Relaxed crystal structures

Hg2Ni3O8 (C2/m), relaxed in r2SCAN+U:
{"group": "C2/m", "cell": {"a": 10.864, "b": 5.701, "c": 4.875, "beta": 106.65}, "sites": [["Hg", "4i", 0.276, 0, 0.834], ["Ni", "2a", 0, 0, 0], ["Ni", "4h", 0, 0.2521, 0.5], ["O", "4i", 0.0927, 0, 0.392], ["O", "4i", 0.4002, 0, 0.5495], ["O", "8j", 0.0977, 0.2234, 0.8791]]}

Ag4Ni3O8 (C2/m), relaxed in r2SCAN+U:
{"group": "C2/m", "cell": {"a": 10.156, "b": 5.695, "c": 6.907, "beta": 119.36}, "sites": [["Ag", "2a", 0, 0, 0], ["Ag", "2b", 0, 0.5, 0], ["Ag", "4e", 0.25, 0.25, 0], ["Ni", "2c", 0, 0, 0.5], ["Ni", "4f", 0.25, 0.25, 0.5], ["O", "4i", 0.1241, 0, 0.3374], ["O", "4i", 0.3764, 0, 0.6617], ["O", "8j", 0.1459, 0.2345, 0.6606]]}

Tl2Ni2O7 (Fd-3m), relaxed in r2SCAN+U:
{"group": "Fd-3m", "origin": 2, "cell": {"a": 9.789}, "sites": [["Tl", "16d", 0.5, 0.5, 0.5], ["Ni", "16c", 0, 0, 0], ["O", "48f", 0.3254, 0.125, 0.125], ["O", "8b", 0.375, 0.375, 0.375]]}

Tl3Ni4InO14 (R-3m), relaxed in r2SCAN+U:
{"group": "R-3m", "cell": {"a": 6.874, "c": 16.939}, "sites": [["Tl", "9e", 0.5, 0, 0], ["In", "3b", 0, 0, 0.5], ["Ni", "3a", 0, 0, 0], ["Ni", "9d", 0.5, 0, 0.5], ["O", "6c", 0, 0, 0.379], ["O", "18h", 0.1365, 0.8635, 0.1908], ["O", "18h", 0.8658, 0.1342, 0.0582]]}

Tl4Ni3PdO14 (R-3m), relaxed in r2SCAN+U:
{"group": "R-3m", "cell": {"a": 6.992, "c": 17.069}, "sites": [["Tl", "9e", 0.5, 0, 0], ["Tl", "3b", 0, 0, 0.5], ["Pd", "3a", 0, 0, 0], ["Ni", "9d", 0.5, 0, 0.5], ["O", "6c", 0, 0, 0.3756], ["O", "18h", 0.1337, 0.8663, 0.1888], ["O", "18h", 0.859, 0.141, 0.0586]]}

Pb2Ni3O8 (C2/m), relaxed in r2SCAN+U:
{"group": "C2/m", "cell": {"a": 12.374, "b": 5.727, "c": 4.917, "beta": 110.08}, "sites": [["Pb", "4i", 0.3049, 0, 0.8338], ["Ni", "2a", 0, 0, 0], ["Ni", "4h", 0, 0.249, 0.5], ["O", "4i", 0.0825, 0, 0.4004], ["O", "4i", 0.4102, 0, 0.5372], ["O", "8j", 0.0858, 0.2236, 0.8904]]}

Sr2Ni3O8 (C2/m), relaxed in r2SCAN+U:
{"group": "C2/m", "cell": {"a": 11.51, "b": 5.794, "c": 4.955, "beta": 109.02}, "sites": [["Sr", "4i", 0.2773, 0, 0.8259], ["Ni", "2a", 0, 0, 0], ["Ni", "4h", 0, 0.2516, 0.5], ["O", "4i", 0.0891, 0, 0.3948], ["O", "4i", 0.4038, 0, 0.5307], ["O", "8j", 0.0913, 0.2216, 0.8838]]}

La2Ni2O7 (Fd-3m), relaxed in r2SCAN+U:
{"group": "Fd-3m", "origin": 2, "cell": {"a": 10.254}, "sites": [["La", "16c", 0, 0, 0], ["Ni", "16d", 0.5, 0.5, 0.5], ["O", "8a", 0.125, 0.125, 0.125], ["O", "48f", 0.4274, 0.125, 0.125]]}

Tl2Ni2O7 (Imma), relaxed in r2SCAN+U:
{"group": "Imma", "cell": {"a": 6.854, "b": 9.696, "c": 7.043}, "sites": [["Tl", "4a", 0, 0, 0], ["Tl", "4d", 0.25, 0.25, 0.75], ["Ni", "4c", 0.25, 0.25, 0.25], ["Ni", "4b", 0, 0, 0.5], ["O", "4e", 0, 0.25, 0.1473], ["O", "8h", 0, 0.4021, 0.729], ["O", "16j", 0.2074, 0.3824, 0.4373]]}

Tl2Ni2O7 (C2), relaxed in r2SCAN+U:
{"group": "C2", "cell": {"a": 4.936, "b": 8.51, "c": 7.851, "beta": 86.22}, "sites": [["Tl", "4c", -0.0368, 0, 0.2683], ["Ni", "2a", 0, 0.3408, 0], ["Ni", "2a", 0, 0.6729, 0], ["O", "2b", 0, 0.1055, 0.5], ["O", "4c", 0.3703, 0.0069, 0.1325], ["O", "4c", 0.7923, 0.1994, 0.1324], ["O", "4c", 0.7917, 0.8138, 0.1343]]}
